Relaxed crystal structures

Bi2O2(SO4) (Pnma), relaxed in r2SCAN+rVV10:
{"group": "Pnma", "cell": {"a": 5.889, "b": 13.237, "c": 5.887}, "sites": [["Bi", "8d", 0.2414, 0.0826, 0.0147], ["S", "4c", 0.2049, 0.25, 0.5239], ["O", "4c", 0.1708, 0.25, 0.7724], ["O", "4c", 0.4837, 0.25, 0.0944], ["O", "8d", 0.0021, 0.5083, 0.2588], ["O", "8d", 0.1771, 0.6559, 0.957]]}
